Relaxed point defects in AlMg2Ge2P5 (C2221)

Each is one defect in a periodic cell, named by the atoms that it adds and removes. Nearby atoms may have rearranged, and its site needn't be the most stable one. Unless it was free, the lattice is the bulk crystal's, which may come from another functional.

One P vacancy (Al8Ge16Mg16P39, charge +3), relaxed in r2SCAN:
79
Lattice="0 0 11.4459 0 11.3062 5.723 -13.419 2.8265 0" pbc="T T T"
P -7.951 4.145 1.366
P -5.448 1.299 1.484
Mg -9.301 5.662 2.849
Al -6.659 2.829 2.873
Ge -4.116 5.709 2.895
Mg -11.955 2.634 3.043
Ge -1.746 3.032 3.232
P -2.746 1.305 4.214
P -13.368 6.811 4.188
P -2.681 7.039 4.155
P -5.427 4.353 4.254
P -10.709 4.262 4.417
P -7.996 7.191 4.359
P -10.737 9.845 4.423
Mg -1.471 11.104 5.527
Ge -9.351 2.83 5.702
Ge -12.041 5.633 5.748
Al -6.75 5.672 5.727
Mg -1.26 5.66 5.681
Ge -9.375 8.482 5.723
Mg -4.028 8.489 5.746
Ge -12.04 11.278 5.712
Al -6.768 11.285 5.723
Mg -4.09 2.866 5.802
P -10.771 7.111 7.011
P -10.755 12.789 6.962
P -7.985 4.123 7.081
P -8.014 9.78 7.099
P -5.427 1.292 7.223
P -13.416 4.412 7.151
P -5.404 6.965 7.205
P -13.414 10.072 7.154
P -2.641 4.291 7.288
P -2.657 9.96 7.345
Mg -12.114 2.79 8.519
Mg -9.326 5.688 8.511
Al -6.66 2.829 8.586
Ge -1.369 2.81 8.55
Ge -4.039 5.658 8.574
Mg -12.14 8.489 8.621
Al -6.664 8.475 8.57
Ge -1.373 8.451 8.593
Mg -9.382 11.315 8.561
Ge -4.128 11.29 8.57
P -2.703 1.439 9.88
P -5.411 4.359 9.94
P -2.682 7.02 9.88
P -0.041 9.681 10.045
P -5.44 9.99 9.963
P -0.042 3.993 10.106
P -10.671 4.128 10.099
P -7.99 7.177 10.055
P -10.727 9.868 10.15
P -8.002 12.83 10.051
Ge -11.668 5.864 11.075
Al -6.731 5.67 11.423
Ge -9.302 8.531 11.414
Mg -4.044 8.486 11.444
Ge -12.032 11.297 11.449
Al -6.76 11.316 11.438
Ge -9.279 2.816 11.464
Mg -4.108 2.831 11.457
Mg -1.314 5.677 11.507
Mg -1.299 11.267 11.51
P -10.668 7.099 12.703
P -10.715 12.751 12.7
P -7.982 9.806 12.833
P -5.441 6.985 12.927
P 0 7.262 12.872
P -2.704 9.918 13.044
P -2.748 4.272 13.059
Mg -12.106 8.507 14.241
Al -6.66 8.5 14.326
Ge -1.381 8.471 14.298
Mg -9.384 11.313 14.303
Ge -4.061 11.304 14.323
P -5.406 10.005 15.707
P -13.373 12.507 15.698
P -7.982 12.815 15.783

One P vacancy (Al8Ge16Mg16P39, charge -3), relaxed in r2SCAN:
79
Lattice="0 0 11.4459 0 11.3062 5.723 -13.419 2.8265 0" pbc="T T T"
P -0.118 1.508 1.423
P -8.06 4.221 1.392
P -5.454 1.326 1.482
Mg -9.555 5.878 2.733
Ge -4.047 5.647 2.849
Ge -1.391 2.773 2.868
Mg -12.118 2.853 2.851
Al -6.715 2.883 2.853
P -2.683 7.034 4.143
P -2.746 1.384 4.172
P -5.447 4.37 4.231
P -13.357 6.902 4.158
P -7.983 7.176 4.32
P -10.788 9.728 4.316
P -10.663 4.247 4.381
Ge -9.396 2.831 5.744
Mg -4.076 2.859 5.714
Mg -1.24 5.631 5.655
Ge -12.032 5.657 5.652
Al -6.788 5.662 5.724
Mg -4.078 8.441 5.734
Ge -9.383 8.468 5.679
Ge -11.993 11.261 5.678
Al -6.767 11.316 5.727
Mg -1.348 11.254 5.678
P -10.733 7.087 6.998
P -10.721 12.747 7.013
P -8.021 4.147 7.132
P -13.417 4.421 7.087
P -8.019 9.785 7.083
P -13.391 10.053 7.143
P -5.4 1.335 7.216
P -2.709 4.309 7.227
P -5.486 6.965 7.233
P -2.723 9.886 7.283
Ge -1.343 2.88 8.531
Al -6.672 2.83 8.599
Mg -12.107 2.908 8.631
Ge -4.055 5.657 8.569
Al -6.745 8.471 8.635
Ge -1.351 8.476 8.564
Mg -9.382 11.307 8.606
Ge -4.078 11.296 8.572
Mg -9.415 5.675 8.68
Mg -12.093 8.471 8.656
P -2.663 1.402 9.826
P -2.684 7.044 9.869
P -5.424 4.351 9.978
P -13.379 6.806 10.024
P -5.455 10.012 9.956
P -13.411 12.536 10.014
P -7.992 12.856 10.08
P -8.067 7.228 10.174
P -10.676 9.868 10.204
P -10.818 4.307 10.298
Mg -4.032 2.81 11.429
Mg -1.273 5.599 11.39
Al -6.776 5.682 11.43
Mg -4.065 8.482 11.428
Ge -12.033 11.278 11.44
Mg -1.32 11.294 11.427
Ge -9.404 2.882 11.453
Al -6.732 11.351 11.46
Ge -12.016 5.82 11.798
Ge -9.493 8.43 11.779
P -7.902 9.863 12.841
P -10.756 12.746 12.777
P -5.423 6.967 12.932
P -13.288 9.922 12.873
P -2.692 4.251 13.011
P -2.651 9.861 13.005
Mg -11.711 8.052 13.926
Ge -1.286 8.384 14.278
Al -6.644 8.529 14.318
Mg -9.37 11.276 14.322
Ge -4.014 11.299 14.292
P -5.385 10.022 15.708
P -13.4 12.509 15.715
P -8.023 12.847 15.809

One P vacancy (Al8Ge16Mg16P39, charge +1), loosely relaxed in r2SCAN:
79
Lattice="0 0 11.4459 0 11.3062 5.723 -13.419 2.8265 0" pbc="T T T"
P -7.981 4.127 1.372
P -5.422 1.295 1.483
Mg -12.213 2.955 2.824
Ge -1.364 2.727 2.856
Al -6.655 2.818 2.861
Ge -4.022 5.626 2.879
Mg -9.338 5.67 2.857
P -2.663 7.028 4.15
P -2.712 1.347 4.163
P -5.412 4.337 4.246
P -13.402 6.823 4.228
P -10.741 4.236 4.399
P -7.99 7.187 4.36
P -10.738 9.884 4.432
Ge -9.372 2.827 5.685
Mg -4.046 2.837 5.748
Ge -12.045 5.649 5.72
Mg -1.276 5.623 5.692
Al -6.74 5.671 5.728
Ge -9.38 8.494 5.721
Mg -3.988 8.511 5.727
Ge -12.057 11.309 5.729
Al -6.76 11.297 5.731
Mg -1.208 11.422 5.742
P -10.753 7.106 7.003
P -10.804 12.832 7.011
P 0.001 1.589 7.147
P -8.011 4.135 7.081
P -8.034 9.804 7.109
P -5.417 1.283 7.219
P -5.399 6.988 7.201
P -13.414 10.055 7.154
P -2.669 4.274 7.292
P -2.606 9.997 7.286
Mg -12.094 2.814 8.558
Al -6.67 2.832 8.575
Ge -1.366 2.826 8.578
Mg -9.38 5.679 8.561
Ge -4.037 5.669 8.573
Mg -12.127 8.458 8.618
Al -6.685 8.484 8.577
Ge -1.352 8.483 8.574
Mg -9.43 11.345 8.582
Ge -4.063 11.293 8.581
P -2.671 1.414 9.899
P -5.419 4.361 9.935
P -2.674 7.054 9.864
P -5.426 9.983 9.954
P -13.414 12.574 9.983
P -0.009 4 10.068
P -10.71 4.191 10.144
P -8.003 7.163 10.072
P -7.993 12.818 10.061
P -10.746 9.862 10.162
Ge -9.349 2.826 11.44
Mg -4.072 2.844 11.445
Al -6.742 5.646 11.44
Ge -9.387 8.457 11.435
Ge -12.042 11.334 11.433
Al -6.758 11.286 11.441
Ge -12.059 5.557 11.463
Mg -1.301 5.662 11.458
Mg -4.047 8.473 11.451
Mg -1.322 11.282 11.474
P -10.766 7.046 12.74
P -10.71 12.751 12.712
P -7.997 9.748 12.822
P -5.395 6.927 12.934
P 0 7.286 12.872
P -2.644 4.213 13.018
P -2.707 9.916 13.045
Mg -12.115 8.494 14.289
Al -6.641 8.461 14.313
Ge -1.368 8.501 14.321
Mg -9.36 11.301 14.293
Ge -4.045 11.299 14.343
P -5.417 9.992 15.701
P -13.414 12.57 15.758
P -7.99 12.819 15.789

One P vacancy (Al8Ge16Mg16P39, charge -1), loosely relaxed in r2SCAN:
79
Lattice="0 0 11.4459 0 11.3062 5.723 -13.419 2.8265 0" pbc="T T T"
Mg -1.119 0.309 0.18
P -7.992 4.118 1.359
P -5.406 1.291 1.495
Mg -12.303 3.126 2.689
Ge -1.352 2.453 2.778
Ge -3.988 5.617 2.849
Mg -9.36 5.688 2.831
Al -6.648 2.83 2.853
P -0.051 3.921 4.193
P -5.414 4.37 4.229
P -2.656 7.039 4.157
P -2.831 1.386 4.274
P -10.754 4.235 4.377
P -8.001 7.201 4.352
P -10.783 9.875 4.407
Ge -9.367 2.84 5.664
Mg -1.258 5.584 5.664
Ge -12.07 5.658 5.692
Al -6.724 5.689 5.702
Ge -9.402 8.508 5.708
Mg -3.951 8.529 5.745
Ge -12.078 11.33 5.728
Al -6.739 11.296 5.737
Mg -4.124 2.86 5.797
P -7.965 4.136 7.043
P -10.752 7.104 6.989
P -10.827 12.857 7.012
P -13.416 4.41 7.149
P -8.04 9.812 7.102
P -5.391 7.002 7.202
P -0.001 7.223 7.154
P -5.436 1.276 7.266
P -2.676 4.282 7.301
P -2.589 10.036 7.3
Mg -9.322 5.68 8.513
Mg -12.077 2.824 8.578
Al -6.68 2.825 8.588
Ge -1.346 2.842 8.595
Ge -4.028 5.68 8.588
Mg -12.143 8.423 8.636
Al -6.693 8.489 8.581
Ge -1.341 8.502 8.58
Ge -4.054 11.299 8.64
Mg -9.443 11.366 8.568
P -2.648 1.419 9.925
P -5.425 4.364 9.944
P -2.645 7.047 9.891
P -13.389 12.628 9.948
P -10.595 4.198 10.039
P -5.442 9.974 9.961
P -13.369 6.763 10.09
P -8.002 7.178 10.065
P -10.744 9.873 10.147
P -7.981 12.817 10.055
Ge -9.359 2.815 11.397
Al -6.755 5.656 11.441
Ge -9.418 8.435 11.449
Ge -12.045 11.355 11.411
Mg -4.045 2.871 11.471
Ge -12.068 5.291 11.518
Mg -1.26 5.592 11.474
Mg -4.043 8.473 11.455
Al -6.76 11.285 11.459
Mg -1.347 11.308 11.451
P -10.798 7.008 12.688
P -10.703 12.761 12.701
P -8.01 9.748 12.818
P -5.399 6.935 12.935
P -13.414 10.134 12.876
P -2.703 9.924 13.049
P -2.609 4.188 13.068
Mg -12.155 8.413 14.271
Al -6.644 8.47 14.306
Ge -1.359 8.527 14.343
Mg -9.376 11.294 14.29
Ge -4.026 11.306 14.371
P -5.405 9.98 15.711
P -0.034 9.807 15.811
P -7.983 12.793 15.794

One P vacancy (Al8Ge16Mg16P39, charge +2, atomic moments summing to 0.4 μB), loosely relaxed in r2SCAN:
79
Lattice="0 0 11.4459 0 11.3062 5.723 -13.419 2.8265 0" pbc="T T T"
P -7.979 4.134 1.364
P -5.446 1.31 1.475
Mg -9.334 5.679 2.835
Al -6.667 2.835 2.861
Ge -4.099 5.702 2.882
Mg -11.995 2.7 2.977
Ge -1.674 3.007 3.182
P -2.731 1.318 4.201
P -5.423 4.356 4.24
P -13.378 6.852 4.233
P -2.685 7.047 4.15
P -7.989 7.185 4.347
P -10.72 4.261 4.414
P -10.726 9.854 4.421
Mg -1.381 11.181 5.571
Ge -9.355 2.832 5.698
Al -6.749 5.669 5.722
Mg -1.289 5.674 5.708
Ge -9.365 8.479 5.715
Mg -4.022 8.503 5.744
Ge -12.038 11.282 5.713
Al -6.764 11.292 5.717
Mg -4.091 2.859 5.785
Ge -12.046 5.635 5.756
P -10.747 7.106 7.006
P -10.751 12.786 6.961
P -7.985 4.128 7.08
P -8.008 9.783 7.094
P -5.425 1.284 7.219
P -0.001 1.587 7.164
P -5.403 6.968 7.201
P -13.403 10.066 7.16
P -2.66 4.28 7.288
P -2.634 9.978 7.332
Mg -12.074 2.817 8.549
Mg -9.331 5.686 8.539
Al -6.658 2.831 8.582
Ge -1.357 2.837 8.578
Ge -4.038 5.66 8.573
Mg -12.116 8.468 8.616
Al -6.664 8.478 8.571
Ge -1.362 8.459 8.589
Mg -9.382 11.318 8.562
Ge -4.113 11.304 8.561
P -2.688 1.431 9.883
P -5.413 4.364 9.946
P -2.68 7.03 9.877
P -0.027 9.704 10.031
P -5.429 9.996 9.954
P -10.658 4.185 10.097
P -13.416 6.831 10.069
P -7.987 7.183 10.061
P -10.724 9.869 10.149
P -7.997 12.831 10.05
Ge -9.319 2.83 11.426
Ge -11.939 5.608 11.368
Al -6.752 5.659 11.429
Ge -9.35 8.488 11.43
Mg -4.048 8.481 11.441
Ge -12.032 11.301 11.442
Al -6.763 11.306 11.437
Mg -4.087 2.834 11.452
Mg -1.289 5.645 11.462
Mg -1.297 11.277 11.508
P -10.723 7.07 12.699
P -10.713 12.752 12.704
P -7.994 9.788 12.818
P -5.439 6.973 12.918
P 0 7.252 12.861
P -2.706 9.915 13.038
P -2.718 4.269 13.052
Mg -12.088 8.497 14.246
Al -6.662 8.494 14.311
Ge -1.371 8.472 14.292
Mg -9.368 11.312 14.296
Ge -4.052 11.303 14.328
P -5.411 10.001 15.698
P -13.369 12.515 15.695
P -7.979 12.819 15.78

One P vacancy (Al8Ge16Mg16P39, charge -2, atomic moments summing to 0.3 μB), relaxed in r2SCAN:
79
Lattice="0 0 11.4459 0 11.3062 5.723 -13.419 2.8265 0" pbc="T T T"
P -0.111 1.498 1.416
P -8.064 4.21 1.382
P -5.45 1.333 1.485
Mg -9.528 5.838 2.748
Mg -12.128 2.819 2.837
Ge -1.377 2.771 2.861
Al -6.713 2.883 2.856
Ge -4.05 5.649 2.852
P -13.327 6.906 4.141
P -2.733 1.382 4.169
P -5.442 4.368 4.239
P -2.687 7.026 4.155
P -8 7.184 4.316
P -10.774 9.76 4.329
P -10.693 4.23 4.38
Ge -9.394 2.835 5.727
Mg -4.058 2.858 5.72
Mg -1.222 5.626 5.651
Ge -12.031 5.663 5.659
Al -6.793 5.663 5.721
Mg -4.076 8.447 5.739
Ge -9.382 8.481 5.688
Mg -1.35 11.249 5.676
Ge -12.017 11.258 5.675
Al -6.768 11.321 5.728
P -10.727 7.09 6.997
P -10.72 12.715 6.998
P -0.001 1.608 7.091
P -8.032 4.148 7.122
P -8.014 9.784 7.087
P -5.387 1.333 7.217
P -2.68 4.302 7.245
P -5.486 6.968 7.236
P -13.387 10.044 7.152
P -2.72 9.894 7.288
Al -6.67 2.833 8.588
Mg -12.112 2.899 8.616
Ge -1.345 2.862 8.552
Ge -4.056 5.657 8.56
Al -6.746 8.476 8.645
Ge -1.358 8.471 8.564
Mg -9.386 11.284 8.619
Ge -4.074 11.306 8.573
Mg -9.415 5.675 8.681
Mg -12.08 8.469 8.658
P -2.672 1.394 9.83
P -2.694 7.041 9.859
P -5.423 4.356 9.965
P -13.389 6.825 10.03
P 0 9.698 10.015
P -5.445 10.018 9.957
P -8.001 12.855 10.072
P -8.08 7.235 10.188
P -10.671 9.841 10.239
P -10.82 4.288 10.276
Mg -4.034 2.818 11.43
Ge -9.41 2.867 11.442
Mg -1.291 5.611 11.4
Al -6.776 5.686 11.432
Mg -4.063 8.482 11.43
Ge -12.037 11.277 11.436
Mg -1.314 11.292 11.431
Al -6.726 11.359 11.453
Ge -12.037 5.8 11.752
Ge -9.473 8.439 11.81
P -7.895 9.882 12.847
P -10.76 12.762 12.753
P -5.425 6.969 12.936
P -13.303 9.937 12.873
P -2.691 4.252 13.02
P -2.649 9.863 13.009
Mg -11.722 8.106 13.908
Ge -1.301 8.383 14.287
Al -6.644 8.535 14.321
Mg -9.367 11.305 14.316
Ge -4.016 11.291 14.293
P -5.387 10.026 15.712
P -13.404 12.507 15.708
P -8.016 12.855 15.808

One Mg vacancy (Al8Ge16Mg15P40, charge -2), relaxed in r2SCAN:
79
Lattice="0 0 11.4459 0 11.3062 5.723 -13.419 2.8265 0" pbc="T T T"
P -7.995 4.13 1.371
P -13.414 4.43 1.442
P -5.386 1.332 1.466
Ge -1.415 2.864 2.822
Ge -3.986 5.605 2.837
Mg -9.385 5.662 2.848
Mg -12.115 2.829 2.86
Al -6.651 2.826 2.859
P -2.69 1.385 4.148
P -2.696 7.057 4.147
P -5.425 4.355 4.232
P -0.002 4.054 4.278
P -8.002 7.177 4.346
P -10.72 4.215 4.44
P -10.759 9.846 4.405
Ge -9.363 2.818 5.728
Mg -4.055 2.822 5.716
Ge -12.051 5.665 5.727
Al -6.751 5.653 5.721
Mg -1.314 5.652 5.72
Ge -9.387 8.484 5.721
Mg -4.051 8.483 5.722
Ge -12.06 11.296 5.712
Al -6.735 11.323 5.721
Mg -1.304 11.319 5.72
P -10.755 7.119 7.039
P -10.729 12.745 6.998
P -7.987 4.129 7.104
P -7.995 9.796 7.092
P -5.427 1.296 7.21
P -13.414 4.418 7.152
P -5.421 6.952 7.206
P 0 7.249 7.161
P -2.699 4.248 7.288
P -2.685 9.918 7.292
Mg -12.103 2.824 8.58
Al -6.641 2.838 8.597
Ge -1.321 2.872 8.613
Mg -9.377 5.657 8.585
Ge -3.986 5.697 8.602
Ge -1.411 8.437 8.619
Al -6.654 8.477 8.577
Mg -9.394 11.297 8.591
Ge -4.04 11.304 8.577
Mg -12.219 8.448 8.677
P -2.682 1.4 9.854
P -2.518 6.888 9.946
P -5.387 4.363 9.957
P -5.385 9.974 9.967
P -13.412 12.531 9.996
P -7.99 7.179 10.071
P -7.989 12.817 10.064
P -10.743 4.225 10.158
P -0.196 4.17 10.166
P -10.751 9.869 10.168
Ge -9.376 2.835 11.432
Ge -12.125 5.695 11.391
Al -6.728 5.654 11.444
Mg -3.934 8.386 11.408
Ge -9.389 8.473 11.443
Al -6.736 11.283 11.44
Mg -1.302 11.294 11.442
Mg -3.926 2.919 11.479
Ge -12.118 11.267 11.494
P -10.754 7.086 12.722
P -0.185 7.139 12.715
P -10.732 12.735 12.726
P -7.995 9.773 12.816
P -2.515 4.42 12.941
P -5.39 6.944 12.935
P -2.681 9.904 13.025
Mg -12.219 8.51 14.212
Ge -1.32 8.429 14.266
Al -6.65 8.464 14.294
Mg -9.375 11.301 14.304
Ge -4.032 11.303 14.3
P -0.002 9.715 15.73
P -5.425 10.006 15.672
P -7.992 12.831 15.787

One Mg vacancy (Al8Ge16Mg15P40, charge -1, atomic moments summing to 0.5 μB), relaxed in r2SCAN:
79
Lattice="0 0 11.4459 0 11.3062 5.723 -13.419 2.8265 0" pbc="T T T"
P -7.998 4.137 1.37
P -13.404 4.411 1.438
P -5.38 1.342 1.464
Al -6.653 2.832 2.85
Ge -1.352 2.842 2.848
Ge -3.98 5.657 2.829
Mg -12.11 2.816 2.871
Mg -9.385 5.66 2.854
P -2.687 1.399 4.137
P -5.399 4.359 4.206
P -2.691 7.067 4.159
P -13.401 6.891 4.294
P -8.003 7.177 4.35
P -10.723 4.211 4.444
P -10.744 9.852 4.416
Ge -9.375 2.795 5.719
Mg -4.054 2.827 5.715
Ge -12.04 5.66 5.738
Al -6.74 5.654 5.71
Mg -1.312 5.653 5.727
Ge -9.379 8.488 5.732
Mg -4.07 8.485 5.729
Ge -12.053 11.295 5.716
Al -6.741 11.333 5.715
Mg -1.302 11.305 5.717
P -10.756 7.12 7.049
P -10.731 12.748 6.998
P -7.989 4.116 7.082
P -7.987 9.802 7.098
P -5.427 1.3 7.204
P -13.41 4.43 7.168
P -5.417 6.943 7.218
P -0.004 7.253 7.16
P -2.698 4.249 7.289
P -2.688 9.914 7.286
Mg -12.095 2.824 8.576
Al -6.648 2.836 8.588
Ge -1.342 2.866 8.615
Mg -9.359 5.658 8.576
Ge -3.98 5.688 8.608
Ge -1.416 8.44 8.61
Al -6.649 8.481 8.58
Mg -9.395 11.299 8.587
Ge -4.036 11.307 8.568
Mg -12.229 8.458 8.672
P -2.68 1.381 9.849
P -5.398 4.369 9.948
P -2.512 6.893 9.952
P -0.014 9.7 9.999
P -5.379 9.984 9.962
P -10.745 4.24 10.148
P -7.987 7.182 10.069
P -7.985 12.815 10.057
P -0.217 4.17 10.182
P -10.756 9.856 10.16
Ge -9.383 2.846 11.433
Mg -3.955 2.895 11.42
Ge -12.121 5.694 11.407
Al -6.734 5.656 11.443
Mg -3.939 8.401 11.401
Ge -9.384 8.472 11.442
Al -6.737 11.283 11.439
Mg -1.298 11.311 11.448
Ge -12.143 11.239 11.462
P -10.749 7.087 12.722
P -10.76 12.704 12.719
P -0.187 7.127 12.784
P -7.997 9.775 12.812
P -5.393 6.959 12.923
P -2.535 4.359 12.952
P -2.687 9.914 13.017
Mg -12.176 8.498 14.242
Al -6.657 8.471 14.297
Ge -1.346 8.459 14.284
Mg -9.373 11.302 14.302
Ge -4.045 11.301 14.295
P -5.432 10.009 15.672
P -13.408 12.539 15.726
P -8.002 12.843 15.785

One Al vacancy (Al7Ge16Mg16P40, charge -3), relaxed in r2SCAN:
79
Lattice="0 0 11.4459 0 11.3062 5.723 -13.419 2.8265 0" pbc="T T T"
P -7.885 4.118 1.327
P -13.408 4.427 1.424
P -5.424 1.322 1.498
Ge -1.386 2.846 2.834
Mg -9.242 5.618 2.762
Mg -12.096 2.827 2.856
Al -6.731 2.832 2.865
Ge -4.119 5.735 2.86
P -2.69 1.396 4.134
P -2.656 7.034 4.179
P -5.426 4.345 4.251
P -13.393 6.876 4.27
P -7.993 7.188 4.344
P -10.69 4.232 4.4
P -10.742 9.851 4.439
Ge -9.355 2.829 5.714
Mg -4.055 2.83 5.723
Ge -12.021 5.637 5.717
Mg -1.269 5.64 5.715
Al -6.758 5.652 5.724
Ge -9.362 8.467 5.732
Mg -4.052 8.472 5.723
Ge -12.068 11.289 5.734
Al -6.751 11.348 5.705
Mg -1.323 11.322 5.724
P -10.702 7.059 7.038
P -10.748 12.729 6.994
P -7.989 4.112 7.102
P -7.995 9.822 7.063
P -5.419 1.284 7.194
P -13.409 4.403 7.159
P -5.422 6.958 7.196
P -0.008 7.228 7.181
P -2.649 4.261 7.263
P -2.689 9.916 7.304
Mg -12.074 2.843 8.616
Ge -1.372 2.824 8.582
Al -6.585 2.867 8.606
Ge -4.115 5.556 8.58
Mg -12.08 8.472 8.599
Al -6.732 8.47 8.581
Ge -1.402 8.457 8.61
Mg -9.377 11.309 8.583
Ge -4.066 11.306 8.582
Mg -9.24 5.686 8.678
P -2.715 1.41 9.888
P -2.757 7.017 9.857
P -5.422 9.984 9.943
P -5.555 4.455 9.963
P -13.417 6.889 10.022
P -0.027 9.734 10.013
P -7.883 7.183 10.118
P -7.989 12.786 10.106
P -10.675 4.203 10.186
P -10.736 9.888 10.175
Mg -4.183 2.937 11.39
Mg -1.359 5.65 11.439
Ge -12.005 5.657 11.442
Ge -9.284 8.473 11.362
Ge -12.066 11.319 11.437
Ge -9.293 2.835 11.528
Mg -4.197 8.363 11.503
Al -6.748 11.258 11.465
Mg -1.342 11.306 11.458
P -10.674 7.108 12.701
P -10.737 12.755 12.731
P -5.563 6.844 12.931
P -0.01 7.24 12.87
P -7.992 9.767 12.852
P -2.746 4.289 13.033
P -2.728 9.892 13
Al -6.587 8.435 14.291
Mg -12.079 8.461 14.272
Ge -1.387 8.476 14.307
Mg -9.36 11.305 14.311
Ge -4.055 11.304 14.308
P -0.007 9.718 15.735
P -5.418 10.018 15.7
P -7.995 12.846 15.767

One Al vacancy (Al7Ge16Mg16P40, charge -2, atomic moments summing to 0.5 μB), relaxed in r2SCAN:
79
Lattice="0 0 11.4459 0 11.3062 5.723 -13.419 2.8265 0" pbc="T T T"
P -7.916 4.115 1.425
P -13.409 4.425 1.422
P -5.406 1.308 1.492
Ge -1.377 2.839 2.84
Mg -9.301 5.67 2.801
Mg -12.105 2.828 2.855
Al -6.67 2.796 2.894
Ge -4.104 5.689 2.873
P -2.682 1.391 4.136
P -2.67 7.038 4.169
P -5.418 4.334 4.27
P -13.404 6.883 4.278
P -10.705 4.227 4.404
P -8.003 7.189 4.363
P -10.741 9.86 4.434
Ge -9.363 2.83 5.712
Mg -4.03 2.824 5.735
Ge -12.033 5.642 5.718
Al -6.762 5.648 5.733
Mg -1.279 5.652 5.72
Ge -9.372 8.48 5.737
Mg -4.053 8.472 5.731
Ge -12.051 11.316 5.721
Al -6.751 11.341 5.708
Mg -1.319 11.321 5.72
P -10.709 7.065 7.032
P -10.721 12.761 6.997
P -7.998 4.113 7.098
P -8 9.824 7.065
P -5.412 1.277 7.181
P -13.417 4.399 7.154
P -5.429 6.958 7.201
P -13.413 10.078 7.168
P -2.658 4.273 7.284
P -2.682 9.915 7.299
Mg -12.076 2.846 8.608
Al -6.592 2.848 8.573
Ge -1.367 2.828 8.582
Ge -4.123 5.575 8.592
Mg -12.087 8.476 8.592
Al -6.733 8.478 8.573
Ge -1.396 8.46 8.604
Mg -9.379 11.31 8.581
Ge -4.05 11.299 8.584
Mg -9.249 5.696 8.662
P -2.705 1.396 9.868
P -2.743 7.01 9.859
P -5.431 9.991 9.931
P -5.539 4.396 9.956
P -13.416 6.892 10.019
P -0.019 9.725 10.012
P -7.883 7.187 10.113
P -7.997 12.789 10.101
P -10.678 4.22 10.175
P -10.734 9.885 10.166
Mg -4.146 2.904 11.391
Mg -1.348 5.647 11.444
Ge -12.014 5.662 11.443
Ge -9.29 8.475 11.366
Ge -12.057 11.314 11.438
Ge -9.28 2.855 11.483
Mg -4.2 8.363 11.451
Al -6.749 11.26 11.457
Mg -1.343 11.289 11.456
P -10.691 7.122 12.698
P -10.736 12.756 12.731
P -7.994 9.77 12.847
P -0.007 7.241 12.868
P -2.735 4.273 13.03
P -5.553 6.856 12.961
P -2.747 9.866 12.99
Mg -12.092 8.469 14.28
Al -6.626 8.455 14.32
Ge -1.386 8.472 14.299
Mg -9.362 11.309 14.309
Ge -4.055 11.296 14.298
P -0.009 9.724 15.726
P -5.414 10.017 15.701
P -7.979 12.847 15.762

One Ge vacancy (Al8Ge15Mg16P40, charge -4), relaxed in r2SCAN:
79
Lattice="0 0 11.4459 0 11.3062 5.723 -13.419 2.8265 0" pbc="T T T"
P -8.035 4.102 1.341
P -13.298 4.633 1.409
P -5.406 1.3 1.483
Mg -9.487 5.725 2.716
Al -6.689 2.845 2.825
Mg -12.184 2.915 2.768
Ge -4.03 5.633 2.83
Ge -1.313 2.687 2.874
P -2.682 7.037 4.134
P -2.776 1.377 4.213
P -5.457 4.372 4.209
P -0.017 4.062 4.303
P -8.018 7.15 4.324
P -10.721 4.222 4.407
P -10.753 9.852 4.432
Ge -9.385 2.844 5.731
Mg -4.13 2.841 5.71
Ge -12.056 5.652 5.719
Al -6.775 5.658 5.725
Mg -1.304 5.651 5.727
Ge -9.386 8.458 5.717
Mg -4.008 8.478 5.737
Ge -12.047 11.322 5.732
Al -6.724 11.279 5.723
Mg -1.161 11.479 5.8
P -10.722 7.08 7.04
P -10.712 12.754 7.002
P -0.019 1.587 7.131
P -8.008 4.149 7.124
P -8.003 9.775 7.096
P -5.416 1.308 7.231
P -2.769 4.277 7.22
P -5.427 6.967 7.211
P -13.393 10.049 7.17
P -2.643 9.943 7.276
Al -6.673 2.816 8.603
Ge -1.315 2.958 8.563
Ge -4.039 5.654 8.573
Al -6.703 8.452 8.603
Ge -1.347 8.475 8.585
Mg -9.394 11.311 8.587
Ge -4.036 11.291 8.589
Mg -12.03 2.927 8.651
Mg -9.492 5.567 8.727
Mg -12.183 8.38 8.684
P -2.636 1.407 9.831
P -2.662 7.02 9.892
P -5.43 9.988 9.949
P -5.414 4.354 9.97
P -13.31 6.666 10.04
P -13.397 12.557 10.001
P -8.034 7.188 10.093
P -7.99 12.845 10.072
P -10.704 9.852 10.162
P -10.854 4.27 10.327
Ge -9.434 2.846 11.305
Mg -3.985 2.824 11.44
Mg -1.179 5.481 11.363
Al -6.799 5.644 11.442
Mg -4.045 8.459 11.447
Ge -12.042 11.282 11.432
Al -6.728 11.324 11.449
Mg -1.317 11.305 11.437
Ge -9.421 8.455 11.58
P -10.839 7.041 12.565
P -10.754 12.753 12.739
P -7.943 9.831 12.82
P -5.438 6.946 12.929
P -13.415 10.027 12.864
P -2.686 9.905 13.027
P -2.643 4.237 13.053
Mg -12.028 8.376 14.236
Al -6.674 8.484 14.308
Ge -1.328 8.471 14.304
Mg -9.367 11.303 14.308
Ge -4.021 11.317 14.33
P 0.001 9.752 15.741
P -5.39 9.971 15.688
P -7.949 12.772 15.801
